Relaxed structures: P-6m2 TaN(10-10) on P42/nmc HfO2(001)

8 cells of TaN(10-10) on 5 of HfO2(001), with [1-21-3] along [120]; the film is strained by −2.2% and −3.9% in the plane and +1.4% along its normal. The learned potential PET-MAD placed the film on the substrate, for up to three pairs of terminations. DFT then relaxed up to 6 Å on each side of the interface, with the rest of the substrate held and the rest of the film rigid, and the same atoms of each slab alone.

The interface (35 Hf, 40 N, 70 O and 40 Ta atoms), relaxed in r2SCAN+rVV10:
185
Lattice="3.5642 7.1284 0 -7.1284 3.5642 0 0 0 43.2" pbc="T T F"
O -5.373 3.572 6.559
O -1.809 3.572 6.559
O 1.755 3.572 6.559
O -1.809 7.136 6.559
O 1.755 7.136 6.559
Hf -1.805 1.789 7.503
Hf -5.369 5.354 7.503
Hf -1.805 5.354 7.503
Hf 1.76 5.354 7.503
Hf -1.805 8.918 7.503
O -0.022 1.791 8.436
O -3.586 5.355 8.436
O -0.022 5.355 8.436
O -3.586 8.92 8.436
O -0.022 8.92 8.436
O -5.367 3.571 9.168
O -1.803 3.571 9.168
O 1.761 3.571 9.168
O -1.803 7.135 9.168
O 1.761 7.135 9.168
Hf -3.588 3.565 10.141
Hf -0.024 3.565 10.141
Hf -3.588 7.129 10.141
Hf -0.024 7.129 10.141
Hf 3.541 7.129 10.141
O -0.004 1.783 11.139
O -3.569 5.347 11.139
O -0.004 5.347 11.139
O -3.569 8.911 11.139
O -0.004 8.911 11.139
O -5.345 3.564 11.737
O -1.78 3.564 11.737
O -5.345 7.129 11.737
O -1.78 7.129 11.737
O 1.784 7.129 11.737
Hf -1.782 1.782 12.751
Hf -5.346 5.346 12.751
Hf -1.782 5.346 12.751
Hf 1.782 5.346 12.751
Hf -1.782 8.911 12.751
O -3.564 1.782 13.789
O 0 1.782 13.789
O -3.564 5.346 13.789
O 0 5.346 13.789
O -3.564 8.911 13.789
O -5.346 3.564 14.289
O -1.782 3.564 14.289
O 1.782 3.564 14.289
O -1.782 7.128 14.289
O 1.782 7.128 14.289
Hf 0 0 15.327
Hf -3.564 3.564 15.327
Hf 0 3.564 15.327
Hf -3.564 7.128 15.327
Hf 0 7.128 15.327
O -3.564 1.782 16.365
O 0 1.782 16.365
O -3.564 5.346 16.365
O 0 5.346 16.365
O -3.564 8.911 16.365
O -5.346 3.564 16.865
O -1.782 3.564 16.865
O 1.782 3.564 16.865
O -1.782 7.128 16.865
O 1.782 7.128 16.865
Hf -1.782 1.782 17.903
Hf -5.346 5.346 17.903
Hf -1.782 5.346 17.903
Hf 1.782 5.346 17.903
Hf -1.782 8.911 17.903
O -0.002 1.873 18.907
O 0.014 5.274 18.905
O -3.566 5.375 18.938
O -3.545 9.051 18.939
O -3.597 1.896 18.97
O -1.745 7.148 19.355
O -5.262 7.192 19.372
O 1.721 7.185 19.425
O -1.8 3.646 19.609
O -5.4 3.709 19.69
Hf 0.115 3.608 20.375
Hf -3.483 7.082 20.466
Hf 3.407 7.153 20.519
Hf -3.588 3.574 20.586
Hf -0.03 7.294 20.584
O -0.39 1.897 21.397
O -0.115 5.358 21.503
O -3.634 8.91 21.509
O -3.268 1.881 21.565
O -3.46 5.347 21.563
O -1.789 7.308 21.816
O -5.375 6.985 21.904
O 1.711 7.113 22.069
O -5.199 3.463 22.545
Hf 1.661 5.234 22.855
O -2.088 3.726 22.995
Hf -1.509 1.882 23.104
Hf -1.56 5.71 23.241
Hf -4.876 5.351 23.255
Hf -2.238 8.752 23.297
O 0.411 2.012 23.804
O -3.348 6.692 23.839
O 0.14 4.942 24.039
O -0.727 7.551 23.984
O -4.039 9.414 24.021
N -4.389 4.84 25.463
N -1.701 5.698 25.545
N -3.394 2.238 25.63
N 1.903 3.945 25.585
N -2.46 8.511 25.604
N -0.861 3.044 25.698
N 1.105 6.717 25.669
N 0.139 0.427 25.808
Ta 0.135 4.868 26.141
Ta -3.444 6.672 26.146
Ta -0.718 7.537 26.131
Ta 2.821 5.764 26.187
Ta 0.979 2.214 26.255
Ta -2.556 3.975 26.318
Ta -1.651 1.298 26.415
Ta -5.21 3.1 26.366
N -3.882 3.547 28.045
N -1.208 4.438 28.024
N 1.467 5.313 27.999
N -4.774 6.212 27.987
N -2.097 7.099 27.966
N -0.314 1.766 28.086
N 0.57 7.988 28.06
N -2.982 9.764 28.058
Ta -2.1 2.657 28.924
Ta 0.579 3.554 28.885
Ta -5.663 4.436 28.91
Ta -2.989 5.34 28.877
Ta -0.316 6.207 28.868
Ta 2.358 7.084 28.918
Ta -3.88 7.983 28.866
Ta -1.208 8.867 28.898
N 0.129 0.42 30.614
N -3.435 2.202 30.614
N -0.762 3.093 30.614
N 1.911 3.985 30.614
N -4.326 4.876 30.614
N -1.653 5.767 30.614
N 1.02 6.658 30.614
N -2.544 8.44 30.614
Ta -1.652 1.309 31.482
Ta 1.022 2.2 31.482
Ta -5.216 3.091 31.482
Ta -2.543 3.982 31.482
Ta 0.13 4.873 31.482
Ta 2.804 5.764 31.482
Ta -3.434 6.655 31.482
Ta -0.761 7.546 31.482
N -0.316 1.751 33.18
N -3.88 3.534 33.18
N -1.207 4.425 33.18
N 1.467 5.316 33.18
N -4.771 6.207 33.18
N -2.098 7.098 33.18
N 0.576 7.989 33.18
N -2.989 9.771 33.18
Ta -2.098 2.644 34.048
Ta 0.576 3.535 34.048
Ta -5.662 4.426 34.048
Ta -2.989 5.317 34.048
Ta -0.316 6.208 34.048
Ta 2.358 7.099 34.048
Ta -3.88 7.99 34.048
Ta -1.207 8.881 34.048
N 0.129 0.417 35.739
N -3.435 2.199 35.739
N -0.762 3.09 35.739
N 1.911 3.981 35.739
N -4.326 4.872 35.739
N -1.653 5.763 35.739
N 1.02 6.655 35.739
N -2.544 8.437 35.739
Ta -1.653 1.309 36.63
Ta 1.02 2.2 36.63
Ta -5.217 3.091 36.63
Ta -2.544 3.982 36.63
Ta 0.129 4.873 36.63
Ta 2.802 5.764 36.63
Ta -3.435 6.655 36.63
Ta -0.762 7.546 36.63

The strained slab of P-6m2 TaN(10-10) alone (40 N and 40 Ta atoms), relaxed in r2SCAN+rVV10:
80
Lattice="3.5642 7.1284 0 -7.1284 3.5642 0 0 0 24" pbc="T T F"
N 0.125 0.421 6.493
N -3.439 2.203 6.493
N -0.766 3.094 6.493
N 1.907 3.985 6.493
N -4.33 4.876 6.493
N -1.657 5.767 6.493
N 1.016 6.658 6.493
N -2.548 8.44 6.493
Ta -1.657 1.312 7.133
Ta 1.016 2.203 7.133
Ta -5.221 3.094 7.133
Ta -2.548 3.985 7.133
Ta 0.125 4.876 7.133
Ta 2.798 5.767 7.133
Ta -3.439 6.659 7.133
Ta -0.766 7.55 7.133
N -0.321 1.758 8.893
N -3.885 3.54 8.893
N -1.212 4.431 8.893
N 1.461 5.322 8.893
N -4.776 6.213 8.893
N -2.103 7.104 8.893
N 0.57 7.995 8.893
N -2.994 9.777 8.893
Ta -2.103 2.649 9.759
Ta 0.57 3.54 9.759
Ta -5.667 4.431 9.759
Ta -2.994 5.322 9.759
Ta -0.321 6.213 9.759
Ta 2.352 7.104 9.759
Ta -3.885 7.995 9.759
Ta -1.212 8.886 9.759
N 0.124 0.422 11.478
N -3.44 2.204 11.478
N -0.767 3.095 11.478
N 1.906 3.987 11.478
N -4.331 4.878 11.478
N -1.658 5.769 11.478
N 1.015 6.66 11.478
N -2.549 8.442 11.478
Ta -1.657 1.311 12.347
Ta 1.016 2.202 12.347
Ta -5.221 3.093 12.347
Ta -2.548 3.984 12.347
Ta 0.125 4.875 12.347
Ta 2.798 5.766 12.347
Ta -3.439 6.657 12.347
Ta -0.766 7.548 12.347
N -0.321 1.754 14.044
N -3.885 3.536 14.044
N -1.212 4.427 14.044
N 1.461 5.318 14.044
N -4.776 6.209 14.044
N -2.103 7.1 14.044
N 0.57 7.991 14.044
N -2.994 9.773 14.044
Ta -2.103 2.646 14.912
Ta 0.57 3.537 14.912
Ta -5.667 4.428 14.912
Ta -2.994 5.319 14.912
Ta -0.321 6.21 14.912
Ta 2.352 7.101 14.912
Ta -3.885 7.992 14.912
Ta -1.212 8.883 14.912
N 0.123 0.419 16.603
N -3.441 2.201 16.603
N -0.767 3.092 16.603
N 1.906 3.983 16.603
N -4.332 4.875 16.603
N -1.659 5.766 16.603
N 1.015 6.657 16.603
N -2.55 8.439 16.603
Ta -1.658 1.311 17.495
Ta 1.015 2.202 17.495
Ta -5.223 3.093 17.495
Ta -2.549 3.984 17.495
Ta 0.124 4.875 17.495
Ta 2.797 5.766 17.495
Ta -3.44 6.657 17.495
Ta -0.767 7.548 17.495
